Relaxed surfaces of BiVO4 (Pbcn)

Miller indices refer to the conventional cell with roughly a = 5.1 Å, b = 12.0 Å, c = 5.3 Å. A slab's termination, or an adsorbate's site, needn't be the most stable one. Unless it was free, the lattice is the bulk crystal's, which may come from another functional.

A (010) slab (4 Bi, 16 O and 4 V atoms), relaxed in r2SCAN:
24
Lattice="5.0238 0 0 0 5.3064 0 0 0 25.1586" pbc="T T F"
O 1.762 0.198 7.292
O 3.262 2.455 7.292
V 2.512 1.327 8.233
Bi 0 3.98 8.284
O 3.806 0.439 9.149
O 1.218 2.214 9.149
O 3.834 3.129 10.008
O 1.19 4.831 10.008
Bi 0 1.327 10.914
V 2.512 3.98 10.865
O 1.814 2.861 11.88
O 3.21 5.099 11.88
O 0.698 0.207 13.278
O 4.325 2.446 13.278
Bi 2.512 3.98 14.245
V 0 1.327 14.294
O 3.702 0.476 15.15
O 1.322 2.178 15.15
O 3.73 3.092 16.009
O 1.294 4.867 16.009
Bi 2.512 1.327 16.875
V 0 3.98 16.926
O 0.75 2.851 17.867
O 4.274 5.108 17.867

A (001) slab (8 Bi, 32 O and 8 V atoms), relaxed in r2SCAN:
48
Lattice="5.0238 0 0 0 11.9767 0 0 0 24.7074" pbc="T T F"
O 1.996 2.264 7.171
O 0.516 8.252 7.171
O 4.066 5.945 7.529
O 3.469 11.934 7.529
V 2.512 1.185 8.259
V 0 7.173 8.259
Bi 2.637 4.588 8.53
Bi 4.899 10.576 8.53
O 1.068 0.403 9.066
O 1.444 6.391 9.066
O 3.353 2.163 9.438
O 4.182 8.151 9.438
O 0.79 3.663 9.968
O 1.722 9.652 9.968
O 3.683 5.432 10.243
O 3.852 11.421 10.243
Bi 4.976 1.398 10.903
Bi 2.56 7.386 10.903
V 0.029 4.642 11.117
V 2.483 10.63 11.117
O 1.251 5.576 11.926
O 1.261 11.564 11.926
O 4.382 3.57 12.188
O 3.154 9.558 12.188
O 1.87 2.419 12.52
O 0.642 8.407 12.52
O 3.763 0.412 12.781
O 3.773 6.401 12.781
V 2.541 1.346 13.59
V 4.995 7.335 13.59
Bi 2.464 4.591 13.804
Bi 0.048 10.579 13.804
O 1.172 0.556 14.464
O 1.34 6.544 14.464
O 3.302 2.325 14.739
O 4.233 8.313 14.739
O 0.841 3.825 15.269
O 1.671 9.814 15.269
O 3.58 5.586 15.642
O 3.956 11.574 15.642
Bi 0.125 1.401 16.177
Bi 2.387 7.389 16.177
V 0 4.804 16.448
V 2.512 10.792 16.448
O 1.554 0.043 17.178
O 0.958 6.032 17.178
O 4.508 3.724 17.537
O 3.028 9.713 17.537
